Relaxed crystal structures

Na2ThBr6 (Pnnm), relaxed in r2SCAN+rVV10:
{"group": "Pnnm", "cell": {"a": 6.503, "b": 7.337, "c": 12.426}, "sites": [["Na", "4e", 0, 0, 0.1732], ["Th", "2c", 0, 0.5, 0], ["Br", "4g", 0.2453, 0.1791, 0], ["Br", "8h", 0.2476, 0.6686, 0.1607]]}

NaSbTeO6 (P312), relaxed in r2SCAN+rVV10:
{"group": "P312", "cell": {"a": 5.208, "c": 5.016}, "sites": [["Na", "1a", 0, 0, 0], ["Sb", "1d", "1/3", "2/3", 0.5], ["Te", "1f", "2/3", "1/3", 0.5], ["O", "6l", 0.3776, 0.0083, 0.2843]]}

NaSbTeO6 (P42nm), relaxed in r2SCAN+rVV10:
{"group": "P4_2nm", "cell": {"a": 4.744, "c": 9.238}, "sites": [["Na", "2a", 0, 0, 0], ["Sb", "2a", 0, 0, 0.3302], ["Te", "2a", 0, 0, 0.6682], ["O", "4c", 0.3196, 0.3196, 0.0037], ["O", "4c", 0.2958, 0.2958, 0.3146], ["O", "4c", 0.2873, 0.2873, 0.6804]]}

Na3Bi4O4Cl7 (I4/mmm), relaxed in r2SCAN+rVV10:
{"group": "I4/mmm", "cell": {"a": 3.887, "c": 47.68}, "sites": [["Na", "2a", 0, 0, 0], ["Na", "4e", 0, 0, 0.277], ["Bi", "4e", 0, 0, 0.4152], ["Bi", "4e", 0, 0, 0.1375], ["O", "8g", 0, 0.5, 0.1111], ["Cl", "2b", 0, 0, 0.5], ["Cl", "4e", 0, 0, 0.0574], ["Cl", "4e", 0, 0, 0.3351], ["Cl", "4e", 0, 0, 0.2191]]}

NaSbTeO6 (P321), relaxed in r2SCAN+rVV10:
{"group": "P321", "cell": {"a": 8.785, "c": 4.858}, "sites": [["Na", "3e", 0.6305, 0, 0], ["Sb", "3f", 0.305, 0, 0.5], ["Te", "1a", 0, 0, 0], ["Te", "2d", "1/3", "2/3", 0.5065], ["O", "6g", 0.1054, 0.9005, 0.7661], ["O", "6g", 0.472, 0.5981, 0.722], ["O", "6g", 0.2312, 0.7795, 0.2869]]}

NaAsTeO6 (P321), relaxed in r2SCAN+rVV10:
{"group": "P321", "cell": {"a": 8.462, "c": 4.768}, "sites": [["Na", "3e", 0.6319, 0, 0], ["Te", "3f", 0.3074, 0, 0.5], ["As", "1a", 0, 0, 0], ["As", "2d", "1/3", "2/3", 0.5097], ["O", "6g", 0.1067, 0.9037, 0.7683], ["O", "6g", 0.4683, 0.5981, 0.718], ["O", "6g", 0.2334, 0.7781, 0.29]]}

NaSbTeO6 (Pnn2), relaxed in r2SCAN+rVV10:
{"group": "Pnn2", "cell": {"a": 4.948, "b": 5.29, "c": 8.574}, "sites": [["Na", "2b", 0, 0.5, 0.829], ["Sb", "2a", 0, 0, 0.028], ["Te", "2b", 0, 0.5, 0.2126], ["O", "4c", 0.2054, 0.3211, 0.0486], ["O", "4c", 0.2053, 0.8061, 0.1922], ["O", "4c", 0.2466, 0.3707, 0.3664]]}

Na3WSb3Te2O18 (P321), relaxed in r2SCAN+rVV10:
{"group": "P321", "cell": {"a": 8.831, "c": 4.855}, "sites": [["Na", "3e", 0.6364, 0, 0], ["Sb", "3f", 0.31, 0, 0.5], ["W", "1a", 0, 0, 0], ["Te", "2d", "1/3", "2/3", 0.5071], ["O", "6g", 0.1144, 0.9145, 0.7643], ["O", "6g", 0.4686, 0.5947, 0.7229], ["O", "6g", 0.2328, 0.7795, 0.2878]]}

Na3WSb3Te2O18 (P3), relaxed in r2SCAN+rVV10:
{"group": "P3", "cell": {"a": 8.795, "c": 4.843}, "sites": [["Na", "3d", 0.6327, 0.0078, 0], ["Sb", "3d", 0.3018, -0.0024, 0.5069], ["Te", "1a", 0, 0, 0.0058], ["Te", "1b", "1/3", "2/3", 0.5044], ["W", "1c", "2/3", "1/3", 0.4824], ["O", "3d", 0.1015, 0.8965, 0.7717], ["O", "3d", 0.9005, 0.1049, 0.2403], ["O", "3d", 0.4702, 0.5963, 0.7211], ["O", "3d", 0.6061, 0.4768, 0.2772], ["O", "3d", 0.2282, 0.7779, 0.2885], ["O", "3d", 0.7861, 0.2408, 0.7151]]}
